Relaxed surfaces of Ni9GaB8 (Cmcm)

Miller indices refer to the conventional cell with roughly a = 7.1 Å, b = 8.1 Å, c = 10.7 Å. A slab's termination, or an adsorbate's site, needn't be the most stable one. Unless it was free, the lattice is the bulk crystal's, which may come from another functional.

A (023) slab (64 B, 8 Ga and 72 Ni atoms), relaxed in r2SCAN with the first 57 atoms held:
144
Lattice="7.0785 0 0 -3.5392 16.1361 0 0 0 24.4359" pbc="T T F"
Ni -1.98 13.343 10.217
Ni 1.98 13.343 10.217
B 0 5.182 10.299
B 3.539 7.053 10.52
Ni -2.187 10.813 10.519
Ni 2.187 10.813 10.519
B 1.503 1.39 10.816
B 5.575 1.39 10.816
Ni 3.539 1.839 10.847
Ni 0 7.247 10.88
B 0 2.173 11.084
Ga 3.539 4.244 11.128
B 3.539 12.248 11.185
Ni 0 0 11.314
B 2.036 7.223 11.33
B 5.043 7.223 11.33
B -1.503 8.913 11.298
B 1.503 8.913 11.298
B 0 3.889 11.442
Ga 0 11.892 11.499
B 3.539 13.963 11.543
Ni 3.539 8.889 11.747
Ni 0 14.297 11.78
B -2.036 14.746 11.812
B 2.036 14.746 11.812
Ni 1.353 5.324 12.108
Ni 5.726 5.324 12.108
B 0 9.083 12.107
B 3.539 10.954 12.328
Ni 1.559 2.793 12.41
Ni 5.519 2.793 12.41
Ni 2.187 0.384 12.605
Ni 4.892 0.384 12.605
Ni 3.539 6.558 12.648
Ni -2.187 12.732 12.691
Ni 2.187 12.732 12.691
Ni -1.559 10.323 12.886
Ni 1.559 10.323 12.886
B 3.539 2.162 12.968
B 0 4.033 13.189
Ni -1.353 7.793 13.188
Ni 1.353 7.793 13.188
Ni 3.539 4.227 13.549
B -1.503 14.506 13.485
B 1.503 14.506 13.485
Ni 3.539 14.955 13.516
Ga 0 1.224 13.797
B 0 15.289 13.753
B 0 9.227 13.854
B 1.503 4.203 13.999
B 5.575 4.203 13.999
B 2.036 5.893 13.966
B 5.043 5.893 13.966
Ni 0 13.116 13.983
B 3.539 0.869 14.111
Ga 3.539 8.872 14.168
B 0 10.943 14.212
B 0 1.053 7.205
Ga 0 7.201 7.159
Ni -1.682 8.878 7.189
Ni 1.682 8.878 7.189
Ga 3.539 14.981 7.254
Ni 2.23 6.447 7.392
Ni 4.848 6.447 7.392
B 3.539 8.184 7.564
Ni 1.823 0.309 7.674
Ni 5.255 0.309 7.674
Ni 1.177 2.691 7.657
Ni 5.902 2.691 7.657
Ni 3.539 12.778 7.671
B 0 9.683 7.957
Ni -1.327 13.906 7.987
Ni 1.327 13.906 7.987
B 1.95 4.468 8.08
B 5.128 4.468 8.08
B 3.539 5.092 8.057
Ni 0 4.955 8.243
Ni 3.539 10.311 8.297
B 0 15.365 8.266
B -2.012 11.926 8.52
B 2.012 11.926 8.52
Ni 3.539 3.124 8.57
B -1.452 10.287 8.564
B 1.452 10.287 8.564
B 3.539 0.897 8.682
B 3.539 6.87 8.796
Ni 0 11.909 8.958
Ni 0 1.192 9.243
B 2.075 1.667 9.156
B 5.003 1.667 9.156
Ni 2.199 8.355 9.483
Ni 4.879 8.355 9.483
B 3.539 12.075 9.474
B 0 14.062 9.569
Ni 1.983 5.826 9.773
Ni 5.096 5.826 9.773
Ni 1.377 3.444 9.976
Ni 5.702 3.444 9.976
Ni -1.299 15.758 10.043
Ni 1.299 15.758 10.043
Ni 0 9.639 10.075
Ni 0 5.814 14.436
Ni 3.539 11.276 14.444
B -1.519 11.737 14.518
B 1.519 11.737 14.518
Ni 2.219 2.329 14.72
Ni 4.859 2.329 14.72
B 3.539 6.009 14.848
B 0 7.862 14.911
Ni -1.49 15.922 15.024
Ni 1.49 15.922 15.024
Ni 0 3.326 15.073
Ni -1.381 9.712 15.354
Ni 1.381 9.712 15.354
Ni -2.131 13.463 15.483
Ni 2.131 13.463 15.483
Ni 1.938 7.201 15.608
Ni 5.14 7.201 15.608
B 3.539 15.057 15.609
Ni 2.164 4.731 15.929
Ni 4.915 4.731 15.929
B 3.539 0.941 15.966
Ni 0 11.828 16.043
B -2.137 11.45 16.136
B 2.137 11.45 16.136
Ga 0 14.314 16.547
B 3.539 6.217 16.592
B 1.981 1.299 16.668
B 5.098 1.299 16.668
B 1.502 2.958 16.739
B 5.576 2.958 16.739
Ni 3.539 9.919 16.742
B 3.539 12.194 16.742
Ni 3.539 2.728 16.781
Ni 0 8.256 16.839
B 1.986 8.702 16.935
B 5.092 8.702 16.935
Ni 0 1.611 16.966
Ga 0 5.892 16.986
B 3.539 7.866 16.992
B 3.539 13.869 16.989
B 0 3.706 17.091
Ni -2.356 15.532 17.117
Ni 2.356 15.532 17.117

A (201) slab (64 B, 8 Ga and 72 Ni atoms), relaxed in r2SCAN with the first 58 atoms held:
144
Lattice="8.0607 0 0 4.0303 11.2564 0 0 0 27.9261" pbc="T T F"
B 5.402 6.138 11.211
Ni 1.687 1.937 11.403
B 5.81 2.316 11.528
B 2.659 7.177 11.555
Ni 6.694 9.343 11.77
Ni 8.628 7.77 11.91
Ga 3.303 3.649 11.97
B 6.859 3.649 11.97
B 8.585 3.649 11.97
Ni 4.598 10.784 12.03
Ni 10.724 9.211 12.17
B 2.659 0.12 12.385
B 5.81 4.982 12.411
Ni 9.748 5.36 12.537
B 5.402 1.16 12.729
Ni 7.493 1.848 12.798
Ni 4.03 6.185 12.81
Ni 8.628 10.521 12.821
B 10.72 11.209 12.89
Ni 6.373 7.009 13.083
B 1.371 0.992 13.235
B 10.311 7.387 13.208
Ni 5.398 3.158 13.45
Ni 3.463 1.585 13.59
Ga 4.758 8.72 13.65
B 7.537 8.72 13.65
B 9.262 8.72 13.65
Ni 7.493 4.599 13.709
Ni 1.367 3.026 13.85
B 5.402 5.192 14.065
B 10.311 10.054 14.091
Ni 6.373 10.432 14.217
B 2.659 6.232 14.409
Ni 0 0 14.49
Ni 3.463 4.337 14.501
Ni 8.628 6.92 14.478
B 9.432 5.025 14.57
Ni 5.718 0.824 14.763
B 1.78 1.203 14.888
B 6.689 6.064 14.915
Ni 10.724 8.23 15.13
B 2.829 2.536 15.33
B 4.554 2.536 15.33
Ga 7.333 2.536 15.33
Ni 4.598 6.657 15.27
Ni 8.628 9.671 15.389
Ni 6.694 8.098 15.529
B 10.72 10.264 15.745
B 1.78 3.869 15.771
Ni 5.718 4.248 15.897
B 1.371 0.047 16.089
Ni 3.463 0.735 16.158
Ni 8.061 5.072 16.17
Ni 4.598 9.409 16.181
B 6.689 10.097 16.25
Ni 2.343 5.896 16.443
B 6.281 6.275 16.568
B 9.432 11.136 16.594
Ni 7.434 6.958 7.286
Ni 9.28 5.335 7.385
B 6.175 1.022 7.528
Ga 7.017 4.63 7.626
B 9.477 7.337 7.698
B 5.498 7.455 7.663
B 10.69 8.611 7.772
Ni 7.966 2.372 7.852
Ni 3.548 6.757 7.919
B 6.732 8.634 7.949
Ni 8.714 9.141 7.893
Ni 5.59 2.855 8.123
B 1.621 3.559 8.171
B 2.87 4.744 8.361
Ni 4.532 8.941 8.487
Ni 10.631 10.513 8.506
Ni 4.626 0.647 8.735
B 4.54 4.674 8.668
B 9.901 6.166 9.031
Ni 6.81 10.289 9.024
B 6.842 1.247 9.078
Ni 5.761 6.196 9.147
B 1.406 2.275 9.209
Ni 3.405 2.946 9.236
B 2.643 1.06 9.432
Ni 0.615 0.401 9.463
Ni 8.055 7.365 9.547
B 6.185 8.401 9.69
Ni 10.405 8.172 9.803
B 5.417 2.082 9.896
Ni 9.542 4.269 10.208
Ni 7.54 2.702 10.293
Ni 3.472 5.746 10.332
B 5.246 9.827 10.258
Ga 8.796 9.855 10.314
B 11.586 9.876 10.29
Ni 5.341 4.084 10.537
B 9.417 6.292 10.678
B 6.246 11.215 10.742
Ni 6.383 0.297 10.885
B 6.669 7.343 10.998
Ni 4.012 1.173 11.135
Ni 4.619 8.028 11.073
Ni 7.482 5.45 11.157
Ni 1.321 2.075 16.765
Ni 7.489 0.46 16.975
Ni 3.475 3.506 17.035
B 3.498 7.598 16.984
B 5.221 7.629 17.02
Ga 8.79 7.615 16.982
Ni 5.469 1.926 17.168
B 9.44 4.08 17.401
B 6.206 9.008 17.504
Ni 10.404 9.304 17.521
B 6.666 5.094 17.746
Ni 4.568 5.801 17.78
Ni 8.056 10.054 17.791
Ni 7.466 3.215 18.032
B 5.376 3.876 17.997
Ni 5.722 11.124 18.172
B 5.826 0.066 18.268
B 2.681 4.93 18.322
Ni 6.757 7.153 18.304
Ni 8.6 5.516 18.572
B 8.59 1.483 18.666
Ni 2.558 7.013 18.763
Ni 4.492 8.545 18.863
B 6.903 1.481 18.954
Ni 1.614 3.304 19.164
B 6.681 9.018 19.178
B 5.774 2.788 19.26
Ni 11.575 10.772 19.433
Ni 4.011 3.885 19.531
B 10.631 8.904 19.541
Ni 8.659 8.278 19.63
B 9.448 10.169 19.641
Ga 2.937 1.522 19.696
Ni 6.331 4.978 19.683
B 5.392 10.032 19.837
Ni 5.23 0.935 19.904
B 2.306 5.195 19.996
Ni 7.412 10.517 20.097
B 7.638 6.524 20.18
Ga 4.417 6.277 20.276
B 9.268 6.343 20.342
Ni 6.218 7.755 20.608
